Relaxed structures from a DFT study of interstitial H in amorphous In-Zn oxide (In:Zn = 1:3)

They can include metastable forms and reference structures, such as a clean host or a free molecule. Learned potentials proposed many of the starting structures, and made any amorphous part.

A periodic cell (HIn18O81Zn54, charge +1), relaxed in r2SCAN:
154
Lattice="12.3941 0 0 0 12.3941 0 0 0 12.3941" pbc="T T T"
Zn 9.241 0.698 0.311
Zn 10.471 7.449 0.395
O 10.045 9.329 0.361
Zn 1.341 8.353 0.46
O 8.746 2.827 0.736
Zn 8.873 4.811 0.69
O 0.674 4.768 0.863
O 8.149 11.634 0.95
Zn 1.665 12.019 0.969
H 5.829 9.995 1.125
O 5.154 10.755 1.065
O 0.67 1.421 1.166
O 6.903 4.988 1.225
O 5.66 1.71 1.359
O 7.015 9.006 1.363
Zn 6.438 12.315 1.372
In 6.486 7.029 1.534
O 12.139 7.733 1.496
O 0.042 11.099 1.499
O 3.252 4.503 1.706
O 10.042 5.933 1.661
Zn 2.999 6.646 1.939
O 2.494 8.779 2.005
Zn 7.12 3.113 2.063
In 1.409 3.17 2.071
O 10.118 0.877 2.22
Zn 4.004 1.293 2.182
In 11.313 9.573 2.203
Zn 10.231 2.781 2.283
Zn 3.667 10.261 2.397
Zn 11.93 0.326 2.502
In 12.14 5.802 2.458
O 2.956 12.072 2.499
O 4.823 6.718 2.763
O 11.905 3.56 2.982
Zn 4.702 4.675 2.99
Zn 8 9.196 2.977
Zn 8.853 12.07 3.036
O 6.953 0.127 3.303
O 2.706 2.136 3.33
O 7.837 7.197 3.306
O 9.65 10.215 3.313
O 8.804 3.59 3.367
O 1.61 6.311 3.386
O 5.927 3.277 3.681
In 9.132 5.625 3.672
Zn 1.625 8.328 3.702
O 4.653 9.854 4.038
O 12.241 9.03 4.122
Zn 6.041 11.118 4.284
O 0.049 0.187 4.365
Zn 2.132 0.389 4.369
O 11.099 5.787 4.363
Zn 4.77 7.856 4.35
Zn 6.42 1.576 4.519
Zn 3.405 3.099 4.847
O 7.42 9.771 4.806
Zn 11.973 3.957 4.919
O 4.213 4.831 4.975
Zn 0.27 10.691 5.037
Zn 8.951 2.964 5.172
Zn 11.431 7.543 5.237
O 2.936 8.025 5.171
Zn 7.668 7.398 5.292
O 9.204 12.354 5.348
O 1.48 3.896 5.43
In 2.3 5.897 5.394
Zn 6.146 4.32 5.523
In 9.458 10.14 5.475
O 7.946 5.378 5.594
O 2.104 11.126 5.565
Zn 3.528 9.851 5.73
O 5.978 0.098 5.772
O 9.575 7.998 5.776
O 3.247 1.492 5.946
O 10.702 2.801 5.885
O 7.309 2.596 6.003
O 5.875 7.642 6.009
In 11.117 0.635 6.119
O 0.517 6.906 6.307
O 11.236 10.773 6.446
Zn 6.436 9.465 6.588
Zn 7.736 12.168 6.564
O 0.612 0.791 7.107
In 1.694 2.532 7.082
O 4.864 10.448 7.135
In 4.526 0.348 7.254
O 3.075 6.179 7.379
Zn 4.987 6.591 7.444
O 8.189 9.82 7.393
Zn 1.798 7.844 7.516
Zn 1.708 11.448 7.471
O 5.972 4.851 7.614
In 8.098 5.169 7.708
Zn 11.824 6.314 7.822
Zn 9.255 8.155 7.767
Zn 7.434 2.015 7.851
Zn 10.595 3.282 7.871
O 0.258 3.835 8.037
O 10.24 5.289 8.165
O 2.377 9.509 8.168
O 10.561 1.261 8.286
Zn 11.264 10.093 8.315
O 7.726 0.007 8.456
O 5.597 1.756 8.471
O 11.022 8.164 8.53
O 2.988 3.126 8.655
O 8.572 3.321 8.653
Zn 4.288 9.476 8.689
O 3.076 12.297 8.69
In 2.101 5.109 8.938
O 8.15 6.971 8.885
Zn 12.25 0.55 8.956
O 5.182 7.759 9.033
O 0.381 11.107 8.98
In 4.971 3.704 9.1
O 0.965 6.865 9.056
Zn 8.163 10.515 9.221
O 10.04 10.71 9.721
Zn 9.694 0.272 9.766
Zn 0.042 3.17 9.822
Zn 9.643 6.118 9.931
Zn 6.563 0.612 9.961
Zn 6.89 7.923 10.078
Zn 12.139 7.827 10.179
In 1.847 10.294 10.19
O 0.809 1.471 10.334
O 3.888 5.288 10.269
In 2.895 1.147 10.392
O 1.123 4.535 10.687
O 3.79 9.479 10.667
O 7.281 9.691 10.675
In 8.765 3.066 10.81
O 6.227 3.411 10.798
O 8.253 1.08 10.872
In 4.128 7.351 10.88
O 5.017 0.402 11.021
O 10.953 3.182 11.154
O 8.508 5.115 11.178
O 11.033 6.543 11.185
O 0.403 9.251 11.341
Zn 11.055 10.557 11.508
O 10.774 0.11 11.58
Zn 6.515 5.11 11.601
O 2.474 11.75 11.628
Zn 11.877 4.879 11.743
O 6.035 6.972 11.742
Zn 4.41 11.062 11.671
O 3.318 2.606 11.832
Zn 12.017 1.508 11.946
Zn 5.219 2.212 11.959
In 2.691 4.641 12.045
O 2.695 6.877 12.343
Zn 8.15 9.939 12.385

A periodic cell (HIn18O81Zn54, charge +1), relaxed in HSE06:
154
Lattice="12.3941 0 0 0 12.3941 0 0 0 12.3941" pbc="T T T"
Zn 8.143 9.93 0.005
Zn 9.238 0.702 0.31
Zn 10.491 7.454 0.393
O 10.053 9.333 0.368
Zn 1.347 8.342 0.464
O 8.761 2.839 0.738
Zn 8.868 4.816 0.683
O 0.676 4.771 0.866
O 8.141 11.641 0.943
Zn 1.663 12.015 0.986
H 5.831 9.988 1.132
O 5.162 10.741 1.067
O 0.674 1.425 1.161
O 6.908 4.999 1.218
O 5.648 1.707 1.358
O 7.017 8.986 1.374
Zn 6.429 12.313 1.382
In 6.476 7.024 1.529
O 12.141 7.737 1.51
O 0.043 11.1 1.528
O 10.051 5.93 1.649
O 3.253 4.482 1.684
Zn 3.002 6.637 1.936
O 2.498 8.78 2.006
Zn 7.117 3.127 2.063
In 1.399 3.171 2.058
O 10.114 0.878 2.226
Zn 3.996 1.308 2.201
In 11.315 9.576 2.203
Zn 10.222 2.78 2.293
Zn 3.675 10.26 2.406
Zn 11.926 0.334 2.508
In 12.146 5.802 2.452
O 2.964 12.076 2.504
O 4.826 6.713 2.755
O 11.912 3.566 2.975
Zn 4.69 4.67 2.994
Zn 8.001 9.17 2.993
Zn 8.848 12.05 3.008
O 6.953 0.122 3.307
O 2.683 2.151 3.324
O 7.834 7.174 3.309
O 9.651 10.201 3.31
O 8.807 3.613 3.368
O 1.611 6.299 3.385
In 9.147 5.633 3.647
O 5.925 3.271 3.682
Zn 1.621 8.316 3.693
O 4.658 9.855 4.044
O 12.244 9.038 4.112
O 11.097 5.798 4.337
Zn 6.049 11.12 4.308
O 0.041 0.196 4.375
Zn 2.118 0.393 4.386
Zn 4.767 7.853 4.351
Zn 6.446 1.57 4.53
O 7.424 9.773 4.809
Zn 3.364 3.105 4.854
Zn 11.972 3.95 4.908
O 4.201 4.826 4.97
Zn 0.261 10.699 5.041
Zn 8.942 3.032 5.191
Zn 11.431 7.552 5.219
O 2.934 8.021 5.164
Zn 7.681 7.369 5.295
O 1.473 3.908 5.45
In 2.296 5.902 5.395
O 9.208 12.333 5.381
Zn 6.143 4.309 5.527
In 9.456 10.143 5.471
O 7.971 5.354 5.606
O 2.095 11.121 5.577
Zn 3.526 9.856 5.722
O 5.982 0.099 5.793
O 9.574 8.009 5.773
O 3.235 1.492 5.949
O 10.699 2.8 5.878
O 7.309 2.598 6.008
O 5.888 7.625 6.002
In 11.108 0.635 6.125
O 0.51 6.908 6.295
O 11.231 10.768 6.442
Zn 6.43 9.448 6.583
Zn 7.737 12.139 6.592
O 0.607 0.8 7.1
In 1.681 2.537 7.086
O 4.861 10.441 7.133
In 4.526 0.369 7.249
O 3.07 6.197 7.369
Zn 4.989 6.587 7.449
O 8.182 9.827 7.391
Zn 1.793 7.842 7.511
Zn 1.717 11.456 7.484
O 5.977 4.848 7.625
In 8.096 5.164 7.716
Zn 11.819 6.322 7.814
Zn 9.255 8.157 7.763
Zn 7.427 2.03 7.858
Zn 10.612 3.286 7.863
O 0.249 3.818 8.048
O 10.233 5.297 8.154
O 2.366 9.503 8.189
O 10.573 1.261 8.289
Zn 11.268 10.108 8.313
O 7.723 0.02 8.476
O 5.588 1.764 8.472
O 11.02 8.178 8.527
O 2.993 3.196 8.589
O 8.576 3.33 8.658
Zn 4.276 9.471 8.686
O 3.09 12.325 8.681
Zn 12.262 0.549 8.95
In 2.108 5.128 8.931
O 8.148 6.965 8.873
O 0.955 6.855 9.041
O 5.175 7.759 9.038
O 0.394 11.106 8.992
In 4.958 3.706 9.098
Zn 8.166 10.517 9.222
O 10.04 10.726 9.714
Zn 9.679 0.285 9.757
Zn 0.095 3.168 9.84
Zn 9.643 6.112 9.921
Zn 6.559 0.644 9.972
Zn 6.885 7.917 10.075
Zn 12.133 7.819 10.168
In 1.838 10.268 10.198
O 0.83 1.458 10.33
O 3.88 5.302 10.265
In 2.899 1.095 10.421
O 1.142 4.559 10.685
O 3.779 9.462 10.672
O 7.302 9.675 10.674
In 8.813 3.073 10.806
O 6.186 3.417 10.79
O 8.256 1.115 10.872
In 4.135 7.346 10.884
O 5.015 0.383 11.031
O 10.974 3.19 11.146
O 8.51 5.1 11.167
O 11.026 6.544 11.18
O 0.41 9.232 11.337
Zn 11.03 10.561 11.498
O 10.768 0.116 11.58
Zn 6.523 5.101 11.597
O 2.467 11.72 11.634
Zn 11.892 4.889 11.735
O 6.029 6.964 11.742
Zn 4.412 11.037 11.674
O 3.311 2.608 11.783
Zn 12.027 1.496 11.934
Zn 5.202 2.209 11.961
In 2.702 4.641 12.034
O 2.709 6.871 12.343

A periodic cell (In18O81Zn54), relaxed in r2SCAN:
153
Lattice="12.3941 0 0 0 12.3941 0 0 0 12.3941" pbc="T T T"
Zn 8.098 9.915 0.018
Zn 9.243 0.728 0.326
Zn 10.478 7.432 0.401
O 10.029 9.296 0.385
Zn 1.351 8.329 0.469
O 8.776 2.814 0.717
Zn 8.88 4.799 0.694
O 0.711 4.725 0.853
O 8.21 11.626 0.95
Zn 1.579 11.951 0.951
O 0.651 1.402 1.156
O 6.923 4.993 1.229
O 4.793 11.407 1.22
O 12.257 11.082 1.323
O 5.699 1.728 1.389
O 7.057 8.99 1.396
Zn 6.503 12.279 1.368
In 6.508 7.045 1.541
O 12.154 7.704 1.506
O 3.282 4.54 1.696
O 10.078 5.898 1.655
Zn 3.037 6.644 1.944
In 1.498 3.112 2.045
Zn 7.11 3.084 2.03
O 2.521 8.749 2.003
Zn 4.001 0.864 2.063
O 10.13 0.885 2.24
In 11.297 9.53 2.222
Zn 10.282 2.779 2.292
Zn 3.68 10.262 2.377
Zn 11.934 0.292 2.486
In 12.184 5.761 2.453
O 2.607 11.914 2.632
O 4.854 6.707 2.781
O 11.976 3.534 2.973
Zn 4.736 4.647 2.975
Zn 8.011 9.195 2.997
Zn 8.896 12.059 3.063
O 2.851 2.052 3.213
O 7.01 0.124 3.316
O 8.845 3.584 3.348
O 7.864 7.182 3.339
O 1.633 6.307 3.391
O 9.669 10.201 3.36
O 6 3.327 3.707
In 9.157 5.615 3.663
Zn 1.655 8.32 3.707
O 4.655 9.852 4.039
O 12.264 9.015 4.119
Zn 6.054 11.11 4.234
O 0.007 0.148 4.364
Zn 2.093 0.356 4.386
O 11.125 5.766 4.355
Zn 4.793 7.859 4.354
Zn 6.412 1.588 4.473
Zn 3.42 3.041 4.755
O 7.42 9.779 4.829
Zn 11.988 3.931 4.908
O 4.208 4.785 4.968
Zn 0.257 10.666 5.069
Zn 8.946 2.984 5.163
Zn 11.448 7.522 5.234
O 2.957 8.017 5.184
Zn 7.691 7.37 5.312
O 1.501 3.865 5.384
In 2.328 5.87 5.385
O 9.208 12.339 5.358
Zn 6.151 4.308 5.535
In 9.447 10.129 5.523
O 7.976 5.343 5.608
O 2.079 11.088 5.622
O 5.926 0.11 5.718
Zn 3.542 9.858 5.727
O 9.597 7.977 5.788
O 3.211 1.468 5.91
O 10.702 2.799 5.879
O 7.329 2.55 6.004
O 5.899 7.634 6.018
In 11.107 0.626 6.123
O 0.539 6.896 6.304
O 11.231 10.759 6.481
Zn 7.689 12.232 6.506
Zn 6.446 9.469 6.6
O 0.599 0.804 7.102
In 1.704 2.536 7.06
O 4.874 10.452 7.142
In 4.516 0.359 7.232
O 3.095 6.178 7.369
O 8.204 9.765 7.421
Zn 5.002 6.604 7.461
Zn 1.825 7.845 7.507
Zn 1.702 11.441 7.497
O 5.979 4.853 7.616
In 8.105 5.163 7.719
Zn 11.847 6.301 7.822
Zn 9.274 8.126 7.784
Zn 7.451 2.009 7.862
Zn 10.596 3.278 7.86
O 0.27 3.858 8.002
O 10.253 5.285 8.169
O 2.399 9.488 8.225
O 10.55 1.259 8.288
O 5.596 1.777 8.431
Zn 11.258 10.095 8.365
O 7.682 12.378 8.413
O 11.038 8.157 8.542
O 2.995 3.136 8.636
O 8.578 3.32 8.658
Zn 4.314 9.527 8.732
O 3.069 12.323 8.663
In 2.124 5.119 8.931
O 8.157 6.951 8.902
Zn 12.248 0.552 8.953
O 0.98 6.867 9.048
O 5.187 7.785 9.042
O 0.39 11.11 8.992
In 4.978 3.703 9.111
Zn 8.184 10.529 9.221
Zn 9.708 0.27 9.79
Zn 0.038 3.204 9.789
O 10.051 10.716 9.773
Zn 6.537 0.614 9.935
Zn 9.657 6.099 9.943
Zn 6.906 7.925 10.086
Zn 12.153 7.822 10.185
In 1.851 10.279 10.211
O 0.802 1.508 10.305
O 3.904 5.309 10.258
In 2.885 1.163 10.375
O 1.132 4.549 10.669
O 3.832 9.536 10.721
O 7.295 9.691 10.666
O 8.229 1.072 10.842
In 8.758 3.057 10.814
O 6.214 3.405 10.815
In 4.146 7.384 10.892
O 4.967 0.445 10.956
O 10.956 3.204 11.126
O 8.51 5.106 11.182
O 11.049 6.532 11.188
O 0.425 9.225 11.357
O 10.764 0.169 11.574
Zn 6.514 5.104 11.613
O 2.393 11.783 11.607
Zn 11.897 4.874 11.749
O 6.046 6.969 11.74
Zn 11.069 10.613 11.653
O 3.306 2.625 11.817
Zn 4.366 11.141 11.773
Zn 12.027 1.551 11.929
Zn 5.202 2.194 12.009
In 2.704 4.656 12.034
O 2.71 6.879 12.333

A periodic cell (In18O81Zn54), relaxed in HSE06:
153
Lattice="12.3941 0 0 0 12.3941 0 0 0 12.3941" pbc="T T T"
Zn 8.092 9.907 0.031
Zn 9.239 0.729 0.324
Zn 10.498 7.438 0.397
O 10.045 9.304 0.384
Zn 1.357 8.324 0.473
O 8.788 2.823 0.719
Zn 8.875 4.801 0.689
O 0.711 4.731 0.857
O 8.194 11.632 0.945
Zn 1.589 11.95 0.972
O 0.658 1.406 1.154
O 6.926 4.998 1.22
O 4.807 11.364 1.206
O 5.681 1.73 1.386
O 7.092 8.945 1.403
O 12.285 11.086 1.379
Zn 6.483 12.276 1.38
In 6.497 7.03 1.538
O 12.155 7.709 1.518
O 10.084 5.898 1.642
O 3.283 4.531 1.671
Zn 3.038 6.637 1.939
In 1.482 3.12 2.032
Zn 7.101 3.095 2.031
O 2.523 8.754 2.004
Zn 4.002 0.899 2.086
O 10.125 0.883 2.243
In 11.303 9.539 2.217
Zn 10.268 2.775 2.304
In 12.19 5.765 2.448
Zn 3.693 10.264 2.385
Zn 11.929 0.304 2.495
O 2.649 11.943 2.641
O 4.856 6.705 2.774
O 11.976 3.542 2.965
Zn 4.718 4.641 2.981
Zn 8.021 9.156 3.018
Zn 8.885 12.035 3.027
O 2.824 2.086 3.211
O 7.007 0.122 3.321
O 8.844 3.607 3.352
O 1.633 6.297 3.39
O 7.857 7.15 3.351
O 9.671 10.186 3.354
In 9.175 5.621 3.636
O 5.995 3.32 3.71
Zn 1.652 8.311 3.699
O 4.661 9.851 4.048
O 12.266 9.024 4.108
O 11.124 5.779 4.33
Zn 6.061 11.112 4.262
O 0.001 0.161 4.375
Zn 2.084 0.357 4.397
Zn 4.79 7.856 4.355
Zn 6.442 1.582 4.489
Zn 3.376 3.052 4.769
O 7.426 9.779 4.829
Zn 11.988 3.926 4.897
O 4.195 4.785 4.964
Zn 0.248 10.675 5.067
Zn 8.935 3.064 5.188
Zn 11.449 7.533 5.215
O 2.955 8.013 5.178
Zn 7.705 7.333 5.321
O 1.492 3.879 5.412
In 2.323 5.877 5.387
O 9.212 12.317 5.391
Zn 6.146 4.297 5.539
In 9.446 10.13 5.516
O 8.004 5.312 5.625
O 2.071 11.082 5.628
O 5.938 0.108 5.745
Zn 3.539 9.863 5.72
O 9.595 7.986 5.787
O 3.203 1.471 5.917
O 10.697 2.799 5.871
O 7.329 2.553 6.011
O 5.912 7.615 6.013
In 11.098 0.63 6.126
O 0.531 6.899 6.293
O 11.225 10.755 6.472
Zn 7.695 12.205 6.539
Zn 6.44 9.45 6.592
O 0.593 0.811 7.093
In 1.692 2.536 7.068
O 4.872 10.444 7.142
In 4.517 0.379 7.228
O 3.089 6.193 7.361
O 8.197 9.774 7.416
Zn 5.002 6.599 7.465
Zn 1.82 7.842 7.502
Zn 1.711 11.448 7.505
O 5.983 4.85 7.628
In 8.102 5.158 7.732
Zn 11.838 6.314 7.814
Zn 9.272 8.13 7.782
Zn 7.445 2.027 7.869
Zn 10.617 3.284 7.851
O 0.257 3.832 8.018
O 10.246 5.295 8.161
O 2.387 9.485 8.238
O 10.563 1.26 8.29
O 7.689 0.001 8.439
O 5.589 1.784 8.432
Zn 11.263 10.106 8.354
O 11.033 8.17 8.542
O 2.997 3.197 8.58
O 8.586 3.329 8.666
Zn 4.299 9.516 8.726
O 3.078 12.354 8.651
Zn 12.259 0.55 8.943
In 2.129 5.136 8.925
O 8.155 6.947 8.893
O 0.969 6.857 9.033
O 5.181 7.783 9.047
O 0.399 11.108 9
In 4.962 3.705 9.107
Zn 8.18 10.526 9.22
Zn 9.687 0.283 9.774
Zn 0.094 3.195 9.813
O 10.047 10.731 9.754
Zn 6.534 0.651 9.947
Zn 9.658 6.095 9.933
Zn 6.898 7.918 10.085
Zn 12.15 7.812 10.176
In 1.842 10.259 10.216
O 0.822 1.488 10.304
O 3.892 5.322 10.252
In 2.889 1.115 10.402
O 1.148 4.573 10.67
O 3.815 9.516 10.719
O 7.313 9.675 10.668
O 8.233 1.109 10.846
In 8.813 3.063 10.811
O 6.171 3.412 10.804
In 4.15 7.379 10.896
O 4.963 0.433 10.961
O 10.979 3.205 11.125
O 8.514 5.091 11.172
O 11.043 6.533 11.184
O 0.431 9.208 11.35
O 10.756 0.163 11.573
Zn 6.523 5.095 11.606
Zn 11.028 10.605 11.608
O 2.389 11.755 11.611
Zn 11.909 4.881 11.743
O 6.037 6.959 11.741
O 3.294 2.628 11.776
Zn 4.368 11.117 11.771
Zn 12.037 1.523 11.92
Zn 5.182 2.197 12.004
In 2.713 4.657 12.024
O 2.72 6.877 12.331

A periodic cell (HIn18O81Zn54, charge +1), relaxed in r2SCAN:
154
Lattice="12.3941 0 0 0 12.3941 0 0 0 12.3941" pbc="T T T"
O 2.754 6.826 0.011
Zn 8.141 9.951 0.016
Zn 9.2 0.709 0.316
Zn 10.494 7.442 0.386
O 10.016 9.297 0.388
Zn 1.326 8.351 0.453
Zn 8.961 4.793 0.649
O 8.816 2.827 0.713
O 0.783 4.717 0.888
O 8.124 11.639 0.974
Zn 1.633 11.965 1.016
O 0.644 1.389 1.134
O 5.123 10.734 1.134
O 5.818 1.745 1.196
O 6.983 5.008 1.213
H 5.804 9.98 1.201
O 12.257 11.072 1.281
O 7.004 9.011 1.399
Zn 6.38 12.298 1.397
In 6.534 7.024 1.526
O 12.156 7.717 1.516
O 3.472 4.05 1.584
O 10.087 5.922 1.655
Zn 7.172 3.116 1.996
Zn 3.044 6.848 1.95
O 2.464 8.792 2
In 1.354 3.078 2.12
O 10.091 0.859 2.235
Zn 4.292 2.216 2.223
In 11.281 9.548 2.222
Zn 10.197 2.751 2.328
Zn 11.894 0.258 2.46
In 12.189 5.781 2.45
Zn 3.631 10.29 2.474
O 2.674 11.899 2.608
O 4.836 6.725 2.755
O 11.868 3.561 2.984
Zn 4.7 4.782 3.032
Zn 7.972 9.198 3.022
Zn 8.822 12.057 3.043
O 6.922 0.127 3.307
O 2.724 2.1 3.328
O 1.7 6.264 3.337
O 7.829 7.185 3.337
O 9.633 10.199 3.341
O 8.742 3.599 3.368
O 5.739 3.125 3.478
In 9.148 5.627 3.621
Zn 1.603 8.327 3.71
O 12.23 9.026 4.12
O 4.664 9.83 4.067
O 12.381 0.158 4.336
Zn 2.15 0.313 4.312
O 11.106 5.797 4.342
Zn 6.026 11.123 4.303
Zn 4.802 7.86 4.389
Zn 6.387 1.577 4.505
O 7.401 9.778 4.839
Zn 3.37 3.064 4.883
Zn 11.92 3.961 4.929
O 4.235 4.789 4.995
O 2.938 8.014 5.129
Zn 0.235 10.697 5.056
Zn 11.41 7.545 5.242
Zn 8.837 3.151 5.252
Zn 7.694 7.329 5.334
O 9.171 12.335 5.348
O 1.449 3.916 5.379
In 2.301 5.904 5.401
In 9.435 10.133 5.505
O 7.955 5.301 5.638
O 2.064 11.086 5.606
Zn 6.043 4.34 5.73
Zn 3.508 9.843 5.736
O 5.955 0.105 5.779
O 9.564 7.98 5.789
O 3.192 1.445 5.932
O 10.617 2.823 5.87
O 7.161 2.645 5.988
O 5.901 7.593 6.029
In 11.067 0.644 6.099
O 0.51 6.909 6.29
O 11.209 10.766 6.471
Zn 6.43 9.438 6.609
Zn 7.709 12.171 6.558
In 1.627 2.542 7.034
O 0.565 0.795 7.087
O 4.852 10.429 7.13
In 4.49 0.345 7.239
O 3.077 6.28 7.355
O 8.181 9.788 7.423
Zn 4.991 6.599 7.519
Zn 1.763 7.868 7.514
Zn 1.664 11.448 7.478
O 5.95 4.852 7.731
In 8.071 5.184 7.787
Zn 11.822 6.282 7.805
Zn 9.264 8.144 7.785
Zn 7.343 2.038 7.857
Zn 10.572 3.27 7.87
O 0.191 3.836 8.008
O 10.219 5.305 8.166
O 2.359 9.503 8.202
O 10.548 1.245 8.289
O 7.732 0.001 8.437
O 3.01 3.333 8.356
Zn 11.239 10.117 8.358
O 5.542 1.719 8.517
O 11.032 8.171 8.526
O 8.577 3.29 8.602
Zn 4.272 9.487 8.701
O 3.059 12.266 8.677
In 2.13 5.162 8.917
O 8.168 6.988 8.935
Zn 12.245 0.576 8.959
O 0.937 6.852 9.039
O 0.371 11.128 9.001
O 5.215 7.808 9.052
In 4.88 3.643 9.242
Zn 8.19 10.499 9.241
Zn 9.689 0.263 9.778
Zn 0.09 3.181 9.799
O 10.043 10.699 9.791
Zn 6.566 0.487 9.929
Zn 9.708 6.129 9.938
Zn 6.915 7.962 10.095
Zn 12.131 7.839 10.165
In 1.828 10.277 10.198
O 0.857 1.479 10.329
O 3.893 5.373 10.251
In 2.922 1.018 10.416
O 6.398 3.449 10.742
O 1.194 4.517 10.686
O 3.765 9.455 10.697
O 7.254 9.735 10.703
In 8.763 3.055 10.77
O 8.22 1.07 10.867
In 4.161 7.369 10.906
O 5.042 0.281 11.018
O 10.987 3.207 11.122
O 3.658 2.777 11.206
O 8.581 5.119 11.162
O 11.099 6.522 11.207
O 0.414 9.222 11.348
O 10.742 0.168 11.572
Zn 6.598 5.137 11.581
Zn 11.095 10.629 11.669
Zn 4.408 10.99 11.736
O 2.464 11.712 11.664
Zn 5.404 2.13 11.802
Zn 11.961 4.863 11.753
O 6.071 6.981 11.753
Zn 11.996 1.549 11.919
In 2.772 4.608 12.037

A periodic cell (HIn18O81Zn54, charge +1), relaxed in HSE06:
154
Lattice="12.3941 0 0 0 12.3941 0 0 0 12.3941" pbc="T T T"
O 2.769 6.817 0.012
Zn 8.136 9.943 0.027
Zn 9.194 0.716 0.316
Zn 10.516 7.445 0.386
O 10.026 9.298 0.395
Zn 1.331 8.34 0.458
Zn 8.951 4.796 0.642
O 8.816 2.835 0.716
O 0.78 4.715 0.895
O 8.116 11.645 0.967
Zn 1.629 11.97 1.017
O 0.637 1.393 1.13
O 5.126 10.726 1.125
O 5.804 1.743 1.191
O 6.985 5.023 1.208
H 5.8 9.98 1.196
O 12.26 11.071 1.303
O 7.008 8.993 1.409
Zn 6.373 12.299 1.404
In 6.525 7.024 1.525
O 12.16 7.718 1.53
O 3.465 4.055 1.576
O 10.101 5.912 1.639
Zn 7.161 3.124 1.986
Zn 3.048 6.846 1.954
O 2.468 8.785 2.006
In 1.343 3.074 2.106
O 10.082 0.863 2.242
Zn 4.284 2.23 2.225
In 11.286 9.55 2.222
Zn 10.186 2.751 2.343
In 12.199 5.78 2.449
Zn 11.883 0.263 2.46
Zn 3.632 10.29 2.476
O 2.689 11.908 2.598
O 4.843 6.722 2.753
O 11.874 3.566 2.98
Zn 4.696 4.78 3.041
Zn 7.98 9.172 3.034
Zn 8.816 12.04 3.022
O 6.92 0.12 3.31
O 2.701 2.114 3.32
O 1.7 6.257 3.345
O 7.834 7.163 3.338
O 9.637 10.186 3.339
O 8.742 3.625 3.368
O 5.732 3.117 3.47
In 9.168 5.635 3.589
Zn 1.602 8.316 3.712
O 12.234 9.034 4.111
O 4.663 9.831 4.069
O 12.371 0.161 4.338
Zn 2.135 0.311 4.301
O 11.105 5.805 4.32
Zn 6.028 11.123 4.321
Zn 4.798 7.861 4.393
Zn 6.4 1.573 4.509
O 7.406 9.783 4.839
Zn 3.332 3.072 4.878
Zn 11.921 3.954 4.922
O 4.23 4.784 4.997
O 2.937 8.009 5.134
Zn 0.229 10.704 5.058
Zn 11.414 7.55 5.229
Zn 8.83 3.207 5.263
Zn 7.706 7.301 5.333
O 1.445 3.926 5.407
In 2.297 5.906 5.408
O 9.178 12.318 5.373
In 9.437 10.133 5.5
O 2.06 11.086 5.607
O 7.971 5.287 5.662
Zn 3.509 9.851 5.734
O 5.956 0.106 5.795
Zn 6.033 4.331 5.754
O 9.566 7.988 5.784
O 3.192 1.461 5.945
O 10.612 2.821 5.862
O 7.161 2.645 5.987
O 5.913 7.58 6.025
In 11.063 0.645 6.101
O 0.507 6.907 6.283
O 11.205 10.763 6.466
Zn 6.432 9.423 6.605
Zn 7.708 12.14 6.573
In 1.628 2.546 7.048
O 0.562 0.808 7.075
O 4.856 10.421 7.13
In 4.494 0.371 7.234
O 3.075 6.274 7.355
O 8.185 9.792 7.418
Zn 4.99 6.598 7.523
Zn 1.765 7.858 7.516
Zn 1.679 11.459 7.481
O 5.953 4.852 7.744
In 8.071 5.179 7.8
Zn 11.825 6.28 7.804
Zn 9.272 8.142 7.779
Zn 7.346 2.046 7.856
Zn 10.581 3.268 7.862
O 0.191 3.819 8.021
O 10.217 5.308 8.162
O 2.355 9.496 8.217
O 10.56 1.244 8.29
O 7.727 0.008 8.445
O 3.009 3.352 8.354
Zn 11.248 10.127 8.354
O 5.541 1.732 8.512
O 11.038 8.18 8.524
O 8.579 3.298 8.608
Zn 4.265 9.484 8.701
O 3.073 12.293 8.662
Zn 12.259 0.573 8.946
In 2.141 5.167 8.925
O 8.169 6.983 8.924
O 0.937 6.836 9.032
O 0.388 11.127 9.003
O 5.204 7.803 9.061
In 4.873 3.644 9.24
Zn 8.202 10.501 9.237
Zn 9.685 0.275 9.776
Zn 0.121 3.184 9.817
O 10.051 10.715 9.783
Zn 6.565 0.51 9.931
Zn 9.708 6.121 9.932
Zn 6.908 7.956 10.092
Zn 12.132 7.829 10.157
In 1.825 10.264 10.201
O 0.865 1.473 10.322
O 3.891 5.371 10.258
In 2.922 1.004 10.417
O 6.369 3.453 10.739
O 1.206 4.533 10.693
O 3.755 9.443 10.703
O 7.281 9.718 10.697
In 8.774 3.062 10.767
O 8.223 1.097 10.861
In 4.163 7.364 10.911
O 5.036 0.279 11.012
O 10.99 3.214 11.117
O 3.631 2.766 11.206
O 8.576 5.11 11.152
O 11.094 6.524 11.201
O 0.43 9.204 11.341
O 10.733 0.17 11.579
Zn 6.597 5.135 11.582
Zn 11.073 10.63 11.66
Zn 4.401 10.987 11.729
O 2.458 11.705 11.652
Zn 5.379 2.132 11.801
Zn 11.966 4.867 11.751
O 6.06 6.979 11.756
Zn 11.998 1.541 11.904
In 2.777 4.607 12.036
